Relaxed structures from a DFT study of cyclo[CCCH2CH2CCHCH2CH] adsorbed on Ir(111)

They can include metastable forms and reference structures, such as a clean host or a free molecule. Learned potentials proposed many of the starting structures, and made any amorphous part.

A slab (C8H8Ir96), relaxed in rev-vdW-DF2 with the first 64 atoms held:
112
Lattice="10.9144 0 0 -5.4572 9.4522 0 0 0 27.5" pbc="T T F"
Ir 1.364 0.788 6
Ir 4.093 0.788 6
Ir 6.822 0.788 6
Ir 9.55 0.788 6
Ir 0 3.151 6
Ir 2.729 3.151 6
Ir 5.457 3.151 6
Ir 8.186 3.151 6
Ir -1.364 5.514 6
Ir 1.364 5.514 6
Ir 4.093 5.514 6
Ir 6.822 5.514 6
Ir -2.729 7.877 6
Ir 0 7.877 6
Ir 2.729 7.877 6
Ir 5.457 7.877 6
Ir 0 0 8.228
Ir 2.729 0 8.228
Ir 5.457 0 8.228
Ir 8.186 0 8.228
Ir -1.364 2.363 8.228
Ir 1.364 2.363 8.228
Ir 4.093 2.363 8.228
Ir 6.822 2.363 8.228
Ir -2.729 4.726 8.228
Ir 0 4.726 8.228
Ir 2.729 4.726 8.228
Ir 5.457 4.726 8.228
Ir -4.093 7.089 8.228
Ir -1.364 7.089 8.228
Ir 1.364 7.089 8.228
Ir 4.093 7.089 8.228
Ir 0 1.575 10.456
Ir 2.729 1.575 10.456
Ir 5.457 1.575 10.456
Ir 8.186 1.575 10.456
Ir -1.364 3.938 10.456
Ir 1.364 3.938 10.456
Ir 4.093 3.938 10.456
Ir 6.822 3.938 10.456
Ir -2.729 6.301 10.456
Ir 0 6.301 10.456
Ir 2.729 6.301 10.456
Ir 5.457 6.301 10.456
Ir -4.093 8.665 10.456
Ir -1.364 8.665 10.456
Ir 1.364 8.665 10.456
Ir 4.093 8.665 10.456
Ir 1.364 0.788 12.684
Ir 4.093 0.788 12.684
Ir 6.822 0.788 12.684
Ir 9.55 0.788 12.684
Ir 0 3.151 12.684
Ir 2.729 3.151 12.684
Ir 5.457 3.151 12.684
Ir 8.186 3.151 12.684
Ir -1.364 5.514 12.684
Ir 1.364 5.514 12.684
Ir 4.093 5.514 12.684
Ir 6.822 5.514 12.684
Ir -2.729 7.877 12.684
Ir 0 7.877 12.684
Ir 2.729 7.877 12.684
Ir 5.457 7.877 12.684
Ir 0.01 0.012 14.905
Ir 2.738 0 14.907
Ir 8.191 -0.001 14.897
Ir -1.354 2.369 14.893
Ir 1.366 2.364 14.913
Ir 4.093 2.351 14.897
Ir 6.825 2.363 14.888
Ir -2.716 4.723 14.894
Ir 0.014 4.723 14.912
Ir 2.735 4.692 14.928
Ir 5.451 4.702 14.901
Ir -4.089 7.083 14.894
Ir -1.355 7.104 14.913
Ir 1.366 7.078 14.903
Ir 4.091 7.074 14.896
Ir -0.005 9.447 14.903
Ir 5.536 1.556 17.114
Ir 8.206 1.57 17.076
Ir -1.366 3.941 17.074
Ir 6.86 3.946 17.069
Ir -2.715 6.289 17.078
Ir 0 6.321 17.089
Ir 2.744 6.303 17.09
Ir 5.46 6.273 17.07
Ir -4.13 8.571 17.053
Ir 1.397 8.641 17.085
Ir 4.09 8.644 17.075
Ir 2.669 1.513 17.207
Ir -0.018 1.571 17.18
Ir 1.368 3.97 17.164
Ir 4.127 3.954 17.177
Ir -1.339 8.648 17.272
C 4.278 1.753 18.677
C 3.646 0.48 18.841
C 1.257 1.764 18.788
C 4.075 3.127 19.189
C 1.476 3.19 19.158
H -4.696 9.235 19.486
H 4.962 3.525 19.703
H 0.613 3.614 19.704
C 1.35 0.65 19.837
C 2.777 3.499 19.911
C 2.808 0.182 20.074
H 2.811 4.58 20.12
H -2.635 8.559 20.303
H 0.882 0.989 20.779
H 3.261 0.71 20.929
H 2.745 2.991 20.899

A slab (C8H8Ir96), relaxed in rev-vdW-DF2 with the first 64 atoms held:
112
Lattice="10.9144 0 0 -5.4572 9.4522 0 0 0 27.5" pbc="T T F"
Ir 1.364 0.788 6
Ir 4.093 0.788 6
Ir 6.822 0.788 6
Ir 9.55 0.788 6
Ir 0 3.151 6
Ir 2.729 3.151 6
Ir 5.457 3.151 6
Ir 8.186 3.151 6
Ir -1.364 5.514 6
Ir 1.364 5.514 6
Ir 4.093 5.514 6
Ir 6.822 5.514 6
Ir -2.729 7.877 6
Ir 0 7.877 6
Ir 2.729 7.877 6
Ir 5.457 7.877 6
Ir 0 0 8.228
Ir 2.729 0 8.228
Ir 5.457 0 8.228
Ir 8.186 0 8.228
Ir -1.364 2.363 8.228
Ir 1.364 2.363 8.228
Ir 4.093 2.363 8.228
Ir 6.822 2.363 8.228
Ir -2.729 4.726 8.228
Ir 0 4.726 8.228
Ir 2.729 4.726 8.228
Ir 5.457 4.726 8.228
Ir -4.093 7.089 8.228
Ir -1.364 7.089 8.228
Ir 1.364 7.089 8.228
Ir 4.093 7.089 8.228
Ir 0 1.575 10.456
Ir 2.729 1.575 10.456
Ir 5.457 1.575 10.456
Ir 8.186 1.575 10.456
Ir -1.364 3.938 10.456
Ir 1.364 3.938 10.456
Ir 4.093 3.938 10.456
Ir 6.822 3.938 10.456
Ir -2.729 6.301 10.456
Ir 0 6.301 10.456
Ir 2.729 6.301 10.456
Ir 5.457 6.301 10.456
Ir -4.093 8.665 10.456
Ir -1.364 8.665 10.456
Ir 1.364 8.665 10.456
Ir 4.093 8.665 10.456
Ir 1.364 0.788 12.684
Ir 4.093 0.788 12.684
Ir 6.822 0.788 12.684
Ir 9.55 0.788 12.684
Ir 0 3.151 12.684
Ir 2.729 3.151 12.684
Ir 5.457 3.151 12.684
Ir 8.186 3.151 12.684
Ir -1.364 5.514 12.684
Ir 1.364 5.514 12.684
Ir 4.093 5.514 12.684
Ir 6.822 5.514 12.684
Ir -2.729 7.877 12.684
Ir 0 7.877 12.684
Ir 2.729 7.877 12.684
Ir 5.457 7.877 12.684
Ir 6.82 2.348 14.896
Ir -1.36 2.356 14.894
Ir 1.373 2.378 14.913
Ir 4.096 2.352 14.903
Ir -2.718 4.738 14.905
Ir 0.009 4.726 14.907
Ir 2.724 4.721 14.903
Ir 5.463 4.725 14.897
Ir -4.082 7.095 14.894
Ir -1.362 7.09 14.913
Ir 1.364 7.077 14.898
Ir 4.097 7.089 14.889
Ir -5.444 9.448 14.894
Ir -2.714 9.449 14.912
Ir 0.007 9.419 14.928
Ir 2.723 9.428 14.901
Ir 8.189 1.547 17.07
Ir 0.014 1.562 17.078
Ir 2.73 1.594 17.089
Ir 5.473 1.577 17.09
Ir -1.4 3.845 17.053
Ir 4.127 3.915 17.085
Ir 6.82 3.918 17.075
Ir 2.807 6.282 17.115
Ir 5.478 6.296 17.077
Ir -4.093 8.667 17.074
Ir 4.133 8.672 17.069
Ir -0.059 6.239 17.207
Ir -2.745 6.296 17.182
Ir -1.359 8.697 17.164
Ir 1.4 8.68 17.177
Ir 1.391 3.922 17.271
C 1.548 6.478 18.678
C 0.917 5.205 18.84
C -1.469 6.493 18.789
C -1.252 7.919 19.158
C 1.346 7.853 19.189
H -1.983 4.524 19.509
H -2.115 8.343 19.703
H 2.234 8.251 19.701
C -1.377 5.385 19.845
C 0.05 8.227 19.91
C 0.078 4.898 20.07
H 0.085 9.309 20.117
H 0.081 3.818 20.276
H -1.828 5.74 20.79
H 0.54 5.402 20.935
H 0.017 7.723 20.902
